Relaxed structures: CdIn4Sb4S

In CdIn4Sb4S, one Sb atom in 12 (site 4 of 4) was replaced by Ge or Te. All runs used one cell of 30 atoms, in which the atoms and the lattice relaxed.

CdIn4Sb4S (Cm), relaxed in r2SCAN:
{"group": "Cm", "cell": {"a": 7.913, "b": 4.571, "c": 18.665, "beta": 98.15}, "sites": [["Cd", "2a", 0.0004, 0, 0.0008], ["In", "2a", 0.0989, 0.5, 0.797], ["In", "2a", 0.1965, 0, 0.5901], ["In", "2a", 0.2947, 0.5, 0.3832], ["In", "2a", 0.3921, 0, 0.1775], ["S", "2a", 0.3472, 0, 0.0413], ["Sb", "2a", 0.0477, 0.5, 0.6432], ["Sb", "2a", 0.1458, 0, 0.4362], ["Sb", "2a", 0.2429, 0.5, 0.2294], ["Sb", "2a", 0.45, 0.5, 0.8499]]}

CdIn4Sb4S (Cm), relaxed in PBEsol:
{"group": "Cm", "cell": {"a": 7.861, "b": 4.54, "c": 18.557, "beta": 98.16}, "sites": [["Cd", "2a", 0.0008, 0, 0.0017], ["In", "2a", 0.0991, 0.5, 0.7974], ["In", "2a", 0.1963, 0, 0.59], ["In", "2a", 0.2947, 0.5, 0.3828], ["In", "2a", 0.3917, 0, 0.1766], ["S", "2a", 0.3469, 0, 0.0401], ["Sb", "2a", 0.0477, 0.5, 0.6437], ["Sb", "2a", 0.146, 0, 0.4363], ["Sb", "2a", 0.2426, 0.5, 0.2292], ["Sb", "2a", 0.4504, 0.5, 0.8508]]}

Ge substituting for Sb (site 4 of 4) in CdIn4Sb4S (Cm), 1 in 12, relaxed in r2SCAN (doubtful):
30
Lattice="-6.801 3.9284 -0.005 -0.0016 7.854 0.005 -2.2866 -1.3202 -18.5098" pbc="T T T"
Cd -4.559 2.604 -18.477
Cd -6.827 6.532 -18.477
Cd -2.296 6.529 -18.345
Ge -2.28 6.539 -15.753
Sb -4.549 2.611 -15.696
Sb -6.816 6.538 -15.696
In -2.288 1.135 -14.829
In -4.414 5.306 -14.832
In -6.963 9.234 -14.829
Sb -2.276 1.308 -11.959
Sb -4.542 5.232 -11.959
Sb -6.808 9.158 -11.959
In -6.816 3.919 -10.95
In -2.278 3.928 -10.94
In -4.54 7.846 -10.94
Sb -6.801 3.928 -8.106
Sb -2.27 3.924 -8.096
Sb -4.539 7.855 -8.096
In -4.539 2.617 -7.073
In -6.805 6.542 -7.073
In -2.271 6.544 -7.074
Sb -4.542 2.616 -4.247
Sb -6.808 6.541 -4.247
Sb -2.274 6.542 -4.245
In -2.277 1.305 -3.247
In -4.541 5.233 -3.245
In -6.811 9.159 -3.247
S -2.286 1.315 -0.754
S -4.524 5.243 -0.753
S -6.807 9.145 -0.754

Ge substituting for Sb (site 4 of 4) in CdIn4Sb4S (Cm), 1 in 12, relaxed in PBEsol:
30
Lattice="-6.7574 3.9022 -0.0082 -0.0007 7.8032 0.0082 -2.2857 -1.3196 -18.3934" pbc="T T T"
Cd -4.544 2.578 -18.371
Cd -6.798 6.481 -18.371
Cd -2.294 6.479 -18.256
Ge -2.276 6.489 -15.676
Sb -4.531 2.586 -15.606
Sb -6.784 6.489 -15.606
In -2.286 1.119 -14.741
In -4.4 5.264 -14.744
In -6.932 9.167 -14.741
Sb -2.267 1.298 -11.894
Sb -4.521 5.193 -11.894
Sb -6.768 9.093 -11.894
In -6.783 3.888 -10.886
In -2.27 3.9 -10.873
In -4.515 7.789 -10.873
Sb -6.761 3.9 -8.061
Sb -2.258 3.897 -8.048
Sb -4.512 7.802 -8.048
In -4.514 2.598 -7.026
In -6.765 6.497 -7.026
In -2.26 6.499 -7.023
Sb -4.518 2.597 -4.218
Sb -6.768 6.495 -4.218
Sb -2.263 6.497 -4.212
In -2.267 1.294 -3.21
In -4.516 5.197 -3.208
In -6.771 9.095 -3.21
S -2.272 1.306 -0.723
S -4.497 5.207 -0.721
S -6.763 9.085 -0.723

Te substituting for Sb (site 4 of 4) in CdIn4Sb4S (Cm), 1 in 12, relaxed in r2SCAN (doubtful):
30
Lattice="-6.9187 3.9915 0.0001 0.0026 7.9875 -0.0001 -2.3067 -1.3318 -18.3019" pbc="T T T"
Sb -4.615 2.659 -15.596
Sb -6.921 6.653 -15.596
Te -2.307 6.654 -15.539
In -2.308 1.419 -14.548
In -4.692 5.277 -14.548
In -6.842 9.271 -14.548
Sb -2.309 1.31 -11.725
Sb -4.601 5.33 -11.725
Sb -6.936 9.324 -11.725
In -6.908 3.998 -10.784
In -2.308 3.975 -10.79
In -4.628 7.992 -10.79
Sb -2.304 3.99 -7.951
Sb -4.613 7.988 -7.951
Sb -6.915 3.994 -7.944
In -4.609 2.661 -7.023
In -6.916 6.657 -7.023
In -2.305 6.655 -7.036
Sb -4.607 2.658 -4.172
Sb -6.918 6.661 -4.172
Sb -2.31 6.652 -4.182
In -2.298 1.325 -3.28
In -4.616 5.321 -3.28
In -6.918 9.326 -3.28
S -2.279 1.317 -0.736
S -4.631 5.313 -0.736
S -6.915 9.347 -0.736
Cd -6.913 3.995 -0.164
Cd -2.299 3.997 -0.102
Cd -4.604 7.99 -0.102

Te substituting for Sb (site 4 of 4) in CdIn4Sb4S (Cm), 1 in 12, relaxed in PBEsol:
30
Lattice="-6.8686 3.9612 -0.0001 0.0037 7.929 0.0001 -2.291 -1.3227 -18.1872" pbc="T T T"
Sb -4.581 2.639 -15.515
Sb -6.87 6.604 -15.515
Te -2.289 6.605 -15.453
In -2.29 1.405 -14.465
In -4.653 5.24 -14.466
In -6.794 9.204 -14.465
Sb -2.293 1.297 -11.658
Sb -4.566 5.29 -11.659
Sb -6.888 9.256 -11.658
In -2.292 3.943 -10.727
In -6.856 3.969 -10.719
In -4.596 7.934 -10.727
Sb -6.864 3.964 -7.897
Sb -2.287 3.96 -7.905
Sb -4.579 7.93 -7.905
In -4.574 2.641 -6.971
In -6.865 6.608 -6.971
In -2.287 6.606 -6.987
Sb -2.295 6.602 -4.153
Sb -4.574 2.636 -4.141
Sb -6.869 6.611 -4.141
In -2.282 1.313 -3.246
In -4.584 5.28 -3.244
In -6.869 9.258 -3.246
S -2.265 1.308 -0.713
S -4.595 5.274 -0.711
S -6.865 9.275 -0.713
Cd -6.863 3.965 -0.16
Cd -2.283 3.967 -0.113
Cd -4.571 7.93 -0.113
